Relaxed crystal structures

BiNiO(AsO4) (P-1), relaxed in PBE:
{"group": "P-1", "cell": {"a": 5.311, "b": 6.808, "c": 6.941, "alpha": 111.61, "beta": 106.39, "gamma": 96.18}, "sites": [["Bi", "2i", 0.104, 0.2687, 0.0419], ["Ni", "2i", 0.3356, 0.8674, 0.7413], ["As", "2i", 0.3391, 0.3108, 0.6081], ["O", "2i", 0.0779, 0.272, 0.3744], ["O", "2i", 0.2344, 0.1517, 0.7283], ["O", "2i", 0.2709, -0.0029, 0.0455], ["O", "2i", 0.3709, 0.7381, 0.4365], ["O", "2i", 0.4142, 0.5825, 0.7961]]}

Li2NiZrO4 (P4/mmm), relaxed in PBE:
{"group": "P4/mmm", "cell": {"a": 4.294, "c": 4.126}, "sites": [["Ni", "1a", 0, 0, 0], ["Zr", "1c", 0.5, 0.5, 0], ["Li", "2e", 0, 0.5, 0.5], ["O", "2f", 0, 0.5, 0], ["O", "1b", 0, 0, 0.5], ["O", "1d", 0.5, 0.5, 0.5]]}

Mg2NiMnO4 (P4/mmm), relaxed in PBE:
{"group": "P4/mmm", "cell": {"a": 4.274, "c": 4.3}, "sites": [["Ni", "1a", 0, 0, 0], ["Mn", "1c", 0.5, 0.5, 0], ["Mg", "2e", 0, 0.5, 0.5], ["O", "2f", 0, 0.5, 0], ["O", "1b", 0, 0, 0.5], ["O", "1d", 0.5, 0.5, 0.5]]}
